Relaxed structures from a DFT study of B on Si's site next to a vacancy of Si in SiC (P63mc)

They can include metastable forms and reference structures, such as a clean host or a free molecule. Learned potentials proposed many of the starting structures, and made any amorphous part.

A periodic cell (BC80Si78, charge -3, net moment 2 μB), relaxed in HSE06:
159
Lattice="-6.1558 10.6622 0 7.6948 -2.6655 -10.0772 -12.3116 -5.3311 0" pbc="T T T"
C -6.154 -5.332 -8.191
C -3.077 -5.331 -8.192
C -7.694 -2.666 -8.192
C -4.617 -2.668 -8.189
C -1.539 -2.665 -8.185
C 1.539 -2.668 -8.195
C 4.617 -2.663 -8.187
C -9.236 0 -8.195
C -6.152 0.001 -8.192
C -3.078 -0.003 -8.184
C -0.003 0 -8.198
C 3.08 -0.002 -8.191
C -10.774 2.663 -8.193
C -7.706 2.661 -8.18
C -4.594 2.661 -8.193
C -1.542 2.666 -8.204
C 1.538 2.664 -8.194
C -3.077 5.324 -8.204
C 0 5.33 -8.19
C -6.158 5.351 -8.171
Si -4.61 -6.221 -7.556
Si -3.078 -3.559 -7.552
Si -7.693 -0.882 -7.564
Si -1.541 -0.89 -7.557
Si 1.534 -0.894 -7.562
Si -9.228 1.78 -7.556
Si -6.148 1.79 -7.574
Si -3.081 1.78 -7.561
Si -0.006 1.778 -7.568
Si 3.076 1.774 -7.554
Si -7.69 4.44 -7.556
Si -4.622 4.436 -7.572
Si -1.545 4.438 -7.568
Si 1.54 4.443 -7.561
Si -3.079 7.101 -7.565
Si 0.001 7.109 -7.558
Si -6.154 -3.556 -7.55
Si 0.001 -3.556 -7.549
Si -4.619 -0.892 -7.549
Si 4.622 -0.884 -7.538
C -9.239 -3.557 -5.673
C -6.156 -3.553 -5.665
C -3.079 -3.558 -5.661
C -10.775 -0.89 -5.665
C -7.697 -0.886 -5.677
C -1.541 -0.89 -5.662
C 1.532 -0.893 -5.693
C -12.313 1.777 -5.663
C -9.239 1.772 -5.658
C -6.154 1.773 -5.664
C -3.074 1.769 -5.657
C -0.001 1.775 -5.669
C -10.767 4.44 -5.674
C -7.703 4.445 -5.651
C -4.616 4.443 -5.663
C -1.54 4.44 -5.666
C -6.155 7.112 -5.654
C -3.074 7.112 -5.665
C -7.681 -6.207 -5.646
C -4.618 -0.905 -5.649
Si -9.235 -5.331 -4.985
Si -6.137 -5.31 -4.982
Si -10.768 -2.672 -5.035
Si -7.701 -2.682 -5.039
Si -4.619 -2.694 -4.988
Si -1.542 -2.669 -5.032
Si -9.234 -0.005 -5.034
Si -6.157 -0.01 -5.032
Si -3.082 -0.01 -5.032
Si 0.007 -0.007 -5.035
Si -13.846 2.684 -5.028
Si -10.774 2.672 -5.031
Si -7.697 2.665 -5.038
Si -4.617 2.663 -5.043
Si -1.538 2.66 -5.039
Si -9.25 5.336 -4.997
Si -6.161 5.331 -5.037
Si -3.079 5.336 -5.041
Si -0.001 5.333 -5.039
Si -4.616 8.007 -5.031
C -9.33 -5.376 -3.204
C -10.782 -2.667 -3.152
C -7.698 -2.493 -3.214
C -11.976 5.316 -3.16
C -3.075 5.338 -3.15
C -4.606 -2.785 -3.107
C -12.317 0 -3.149
C -9.245 -0.002 -3.146
C -6.148 -0.017 -3.144
C -3.093 -0.02 -3.144
C -0.022 0.005 -3.148
C -13.835 2.694 -3.147
C -10.772 2.656 -3.146
C -7.703 2.664 -3.147
C -4.617 2.665 -3.149
C -1.545 2.661 -3.149
C -6.166 5.324 -3.147
C -9.293 5.377 -3.113
C -7.693 7.995 -3.148
C -4.616 7.981 -3.145
Si -10.726 -4.468 -2.539
Si -6.13 -1.852 -2.505
Si -12.31 -1.783 -2.521
Si -9.237 -1.798 -2.508
Si -3.104 -1.823 -2.52
Si -13.847 0.916 -2.522
Si -10.773 0.893 -2.519
Si -7.697 0.874 -2.522
Si -4.622 0.878 -2.521
Si -1.549 0.873 -2.522
Si -15.379 3.622 -2.539
Si -12.292 3.616 -2.507
Si -9.255 3.588 -2.525
Si -6.164 3.551 -2.524
Si -3.078 3.558 -2.522
B -10.746 6.215 -2.519
Si -7.728 6.216 -2.523
Si -4.626 6.223 -2.524
Si -6.151 8.887 -2.529
C -10.76 6.219 -0.743
C -10.77 -4.443 -0.63
C -12.313 -1.777 -0.624
C -9.234 -1.777 -0.619
C -6.152 -1.781 -0.619
C -13.849 0.893 -0.625
C -10.772 0.89 -0.621
C -7.695 0.884 -0.624
C -4.617 0.887 -0.624
C -1.541 0.887 -0.624
C -15.386 3.561 -0.629
C -12.308 3.558 -0.619
C -9.236 3.552 -0.626
C -6.156 3.552 -0.626
C -3.078 3.555 -0.626
C -7.691 6.22 -0.625
C -4.616 6.219 -0.625
C -9.23 8.884 -0.622
C -6.154 8.886 -0.628
C -13.836 6.233 -0.514
Si -12.322 5.381 -0.071
Si -12.297 -5.328 -0.01
Si -10.763 -2.676 -0.009
Si -7.688 -2.716 -0.019
Si -15.388 0.005 -0.004
Si -12.312 0.002 -0.002
Si -9.234 -0.01 -0.001
Si -6.157 -0.019 -0.008
Si -3.078 -0.006 -0.002
Si -16.916 2.678 -0.013
Si -13.848 2.686 -0.012
Si -10.781 2.675 -0.003
Si -7.704 2.665 -0.009
Si -4.617 2.662 -0.001
Si -1.537 2.663 -0.002
Si -9.266 5.348 -0.043
Si -6.159 5.334 -0.007
Si -15.335 5.365 -0.037
Si -10.776 7.957 -0.043
Si -7.694 7.996 -0.008
